Relaxed structures: Fm-3m PrN(100) on P63/mmc MoTe2(0001)

5 cells of PrN(100) on 6 of MoTe2(0001), with [011] along [11-20]; the film is strained by +0.2% and −3.6% in the plane and +1.2% along its normal. The learned potential PET-MAD placed the film on the substrate, for up to three pairs of terminations. DFT then relaxed up to 6 Å on each side of the interface, with the rest of the substrate held and the rest of the film rigid, and the same atoms of each slab alone.

The interface (24 Mo, 45 N, 45 Pr and 48 Te atoms), relaxed in r2SCAN+rVV10:
162
Lattice="3.5458 0 0 0 18.4246 0 0 0 64" pbc="T T F"
Te 1.768 1.024 7.363
Te 3.541 4.094 7.363
Te 1.768 7.165 7.363
Te 3.541 10.236 7.363
Te 1.768 13.307 7.363
Te 3.541 16.378 7.363
Mo 3.539 2.048 9.153
Mo 1.766 5.119 9.153
Mo 3.539 8.19 9.153
Mo 1.766 11.26 9.153
Mo 3.539 14.331 9.153
Mo 1.766 17.402 9.153
Te 1.767 1.024 10.947
Te 3.54 4.094 10.947
Te 1.767 7.165 10.947
Te 3.54 10.236 10.947
Te 1.767 13.307 10.947
Te 3.54 16.377 10.947
Te 0 2.047 14.424
Te 1.773 5.118 14.424
Te 0 8.189 14.424
Te 1.773 11.259 14.424
Te 0 14.33 14.424
Te 1.773 17.401 14.424
Mo 1.773 1.024 16.22
Mo 0 4.094 16.22
Mo 1.773 7.165 16.22
Mo 0 10.236 16.22
Mo 1.773 13.307 16.22
Mo 0 16.377 16.22
Te 0 2.047 18.015
Te 1.773 5.118 18.015
Te 0 8.189 18.015
Te 1.773 11.259 18.015
Te 0 14.33 18.015
Te 1.773 17.401 18.015
Te 1.773 1.024 21.544
Te 0 4.094 21.544
Te 1.773 7.165 21.544
Te 0 10.236 21.544
Te 1.773 13.307 21.544
Te 0 16.377 21.544
Mo 0 2.047 23.339
Mo 1.773 5.118 23.339
Mo 0 8.189 23.339
Mo 1.773 11.259 23.339
Mo 0 14.33 23.339
Mo 1.773 17.401 23.339
Te 1.773 1.024 25.135
Te 0 4.094 25.135
Te 1.773 7.165 25.135
Te 0 10.236 25.135
Te 1.773 13.307 25.135
Te 0 16.377 25.135
Te 0.013 8.172 28.645
Te 1.784 11.245 28.581
Te 0.014 14.336 28.563
Te 1.785 17.414 28.608
Te 0.012 2.044 28.658
Te 1.785 5.114 28.672
Mo 1.785 1.004 30.447
Mo 0.011 10.252 30.394
Mo 1.787 13.302 30.35
Mo 0.012 16.363 30.384
Mo 0.012 4.081 30.464
Mo 1.786 7.179 30.459
Te 0.012 2.024 32.249
Te 1.785 5.118 32.235
Te 0.013 8.246 32.235
Te 1.784 11.282 32.182
Te 0.015 14.306 32.154
Te 1.785 17.35 32.197
Pr 1.738 1.64 35.578
Pr 1.738 5.32 35.635
Pr 1.739 9.001 35.582
Pr 1.741 12.687 35.592
Pr 1.739 16.378 35.607
N 3.505 10.844 35.747
N 3.504 3.487 35.767
N 3.502 7.152 35.77
N 3.5 14.543 35.764
N 3.505 18.229 35.753
N 1.737 1.635 38.145
N 1.738 9.009 38.137
N 1.738 12.688 38.133
Pr 3.51 3.473 38.193
N 1.737 5.321 38.182
Pr 3.51 7.168 38.194
Pr 3.51 10.847 38.175
Pr 3.51 14.532 38.187
N 1.737 16.378 38.151
Pr 3.51 18.221 38.181
Pr 1.736 1.636 40.824
N 3.509 3.479 40.824
Pr 1.736 5.321 40.824
N 3.509 7.164 40.824
Pr 1.736 9.006 40.824
N 3.509 10.848 40.824
Pr 1.736 12.691 40.824
N 3.509 14.533 40.824
Pr 1.736 16.376 40.824
N 3.509 18.218 40.824
N 1.736 1.636 43.457
Pr 3.509 3.479 43.457
N 1.736 5.321 43.457
Pr 3.509 7.164 43.457
N 1.736 9.006 43.457
Pr 3.509 10.848 43.457
N 1.736 12.691 43.457
Pr 3.509 14.533 43.457
N 1.736 16.376 43.457
Pr 3.509 18.218 43.457
Pr 1.736 1.636 46.09
N 3.509 3.479 46.09
Pr 1.736 5.321 46.09
N 3.509 7.164 46.09
Pr 1.736 9.006 46.09
N 3.509 10.848 46.09
Pr 1.736 12.691 46.09
N 3.509 14.533 46.09
Pr 1.736 16.376 46.09
N 3.509 18.218 46.09
N 1.736 1.636 48.722
Pr 3.509 3.479 48.722
N 1.736 5.321 48.722
Pr 3.509 7.164 48.722
N 1.736 9.006 48.722
Pr 3.509 10.848 48.722
N 1.736 12.691 48.722
Pr 3.509 14.533 48.722
N 1.736 16.376 48.722
Pr 3.509 18.218 48.722
Pr 1.736 1.636 51.355
N 3.509 3.479 51.355
Pr 1.736 5.321 51.355
N 3.509 7.164 51.355
Pr 1.736 9.006 51.355
N 3.509 10.848 51.355
Pr 1.736 12.691 51.355
N 3.509 14.533 51.355
Pr 1.736 16.376 51.355
N 3.509 18.218 51.355
Pr 3.513 3.479 54.006
Pr 3.513 7.164 54.006
Pr 3.513 10.849 54.006
Pr 3.513 14.534 54.006
Pr 3.513 18.219 54.006
N 1.735 1.637 54.104
N 1.735 5.322 54.104
N 1.735 9.007 54.104
N 1.735 12.692 54.104
N 1.735 16.377 54.104
N 3.509 3.472 56.49
N 3.509 7.157 56.49
N 3.509 10.842 56.49
N 3.509 14.527 56.49
N 3.509 18.212 56.49
Pr 1.739 1.637 56.611
Pr 1.739 5.322 56.611
Pr 1.739 9.007 56.611
Pr 1.739 12.692 56.611
Pr 1.739 16.377 56.611

The strained slab of Fm-3m PrN(100) alone (45 N and 45 Pr atoms), relaxed in r2SCAN+rVV10:
90
Lattice="3.5458 0 0 0 18.4246 0 0 0 34.56" pbc="T T F"
Pr 1.742 1.633 6.826
Pr 1.74 5.318 6.826
Pr 1.742 9.003 6.826
Pr 1.742 12.688 6.826
Pr 1.741 16.373 6.826
N 3.514 3.469 6.941
N 3.514 7.153 6.941
N 3.514 10.838 6.941
N 3.513 14.523 6.941
N 3.514 18.208 6.941
N 1.741 1.632 9.32
N 1.741 5.317 9.32
N 1.741 9.002 9.32
N 1.742 12.687 9.319
N 1.742 16.371 9.32
Pr 3.514 3.473 9.386
Pr 3.514 7.158 9.386
Pr 3.514 10.843 9.386
Pr 3.514 14.528 9.386
Pr 3.514 18.213 9.386
Pr 1.741 1.631 12.021
N 3.514 3.473 12.021
Pr 1.741 5.316 12.021
N 3.514 7.158 12.021
Pr 1.741 9.001 12.021
N 3.514 10.843 12.021
Pr 1.741 12.686 12.021
N 3.514 14.528 12.021
Pr 1.741 16.371 12.021
N 3.514 18.213 12.021
N 1.741 1.631 14.653
Pr 3.514 3.473 14.653
N 1.741 5.316 14.653
Pr 3.514 7.158 14.653
N 1.741 9.001 14.653
Pr 3.514 10.843 14.653
N 1.741 12.686 14.653
Pr 3.514 14.528 14.653
N 1.741 16.371 14.653
Pr 3.514 18.213 14.653
Pr 1.741 1.631 17.286
N 3.514 3.473 17.286
Pr 1.741 5.316 17.286
N 3.514 7.158 17.286
Pr 1.741 9.001 17.286
N 3.514 10.843 17.286
Pr 1.741 12.686 17.286
N 3.514 14.528 17.286
Pr 1.741 16.371 17.286
N 3.514 18.213 17.286
N 1.741 1.631 19.919
Pr 3.514 3.473 19.919
N 1.741 5.316 19.919
Pr 3.514 7.158 19.919
N 1.741 9.001 19.919
Pr 3.514 10.843 19.919
N 1.741 12.686 19.919
Pr 3.514 14.528 19.919
N 1.741 16.371 19.919
Pr 3.514 18.213 19.919
Pr 1.741 1.631 22.552
N 3.514 3.473 22.552
Pr 1.741 5.316 22.552
N 3.514 7.158 22.552
Pr 1.741 9.001 22.552
N 3.514 10.843 22.552
Pr 1.741 12.686 22.552
N 3.514 14.528 22.552
Pr 1.741 16.371 22.552
N 3.514 18.213 22.552
Pr 3.518 3.474 25.202
Pr 3.518 7.159 25.202
Pr 3.518 10.844 25.202
Pr 3.518 14.529 25.202
Pr 3.518 18.214 25.202
N 1.74 1.632 25.301
N 1.74 5.316 25.301
N 1.74 9.001 25.301
N 1.74 12.686 25.301
N 1.74 16.371 25.301
N 3.513 3.467 27.687
N 3.513 7.152 27.687
N 3.513 10.837 27.687
N 3.513 14.522 27.687
N 3.513 18.207 27.687
Pr 1.744 1.632 27.807
Pr 1.744 5.317 27.807
Pr 1.744 9.002 27.807
Pr 1.744 12.687 27.807
Pr 1.744 16.372 27.807
